Relaxed point defects in PdNbTe5 (Cmcm)

Each is one defect in a periodic cell, named by the atoms that it adds and removes. Nearby atoms may have rearranged, and its site needn't be the most stable one. Unless it was free, the lattice is the bulk crystal's, which may come from another functional.

One Nb vacancy (Nb9Pd10Te50), relaxed in r2SCAN+rVV10:
69
Lattice="-9.303 -6.7714 0 0 -13.5428 0 -18.6059 -13.5428 15.555" pbc="T T T"
Pd -7.432 -13.514 0.012
Pd -0.002 -13.521 0.002
Pd -1.875 -6.743 0.012
Te -5.573 -15.021 1.219
Te -3.734 -8.25 1.219
Te -7.462 -8.245 1.274
Te -1.844 -1.473 1.274
Te -9.305 -14.356 2.025
Te -9.305 -18.906 2.303
Te -11.303 -12.177 2.323
Te -7.307 -12.177 2.323
Te -3.68 -12.152 2.28
Te -5.627 -5.381 2.28
Te -12.923 -22.624 3.889
Nb -11.155 -20.429 3.889
Te -11.32 -15.829 3.889
Te -7.29 -15.829 3.889
Nb -13.171 -13.724 3.889
Nb -5.439 -13.724 3.889
Te -5.686 -9.081 3.889
Te -9.305 -9.01 3.889
Nb -7.455 -6.886 3.889
Te -12.983 -18.924 5.497
Te -9.305 -18.906 5.474
Te -14.93 -12.152 5.497
Te -11.303 -12.177 5.455
Te -7.307 -12.177 5.455
Te -9.305 -14.356 5.752
Te -16.765 -15.016 6.504
Te -11.147 -8.245 6.504
Te -14.876 -21.793 6.559
Te -13.037 -15.021 6.559
Pd -16.735 -20.286 7.765
Pd -13.008 -20.314 7.792
Pd -9.305 -20.293 7.776
Pd -14.905 -13.542 7.792
Pd -11.178 -13.514 7.765
Te -18.608 -18.821 9.023
Te -16.757 -25.591 9.054
Te -14.868 -18.85 9.074
Te -11.156 -18.82 9.054
Te -13.045 -12.079 9.074
Te -20.442 -21.671 10.062
Te -16.774 -21.671 10.062
Te -13.021 -21.681 10.1
Te -18.608 -14.896 10.091
Te -14.892 -14.909 10.1
Nb -20.463 -26.939 11.666
Te -22.358 -24.811 11.666
Te -18.608 -24.791 11.666
Nb -22.311 -20.199 11.666
Nb -18.608 -20.169 11.666
Nb -14.904 -20.199 11.666
Te -20.466 -18.038 11.666
Te -16.749 -18.038 11.666
Nb -16.753 -13.397 11.666
Te -14.858 -11.268 11.666
Te -22.324 -28.452 13.232
Te -24.195 -21.681 13.232
Te -18.608 -14.896 13.241
Te -20.442 -21.671 13.27
Te -16.774 -21.671 13.27
Te -26.06 -32.363 14.279
Te -24.171 -25.622 14.259
Te -20.459 -25.591 14.279
Te -22.348 -18.85 14.259
Te -18.608 -18.821 14.31
Pd -22.311 -27.085 15.541
Pd -24.208 -20.314 15.541
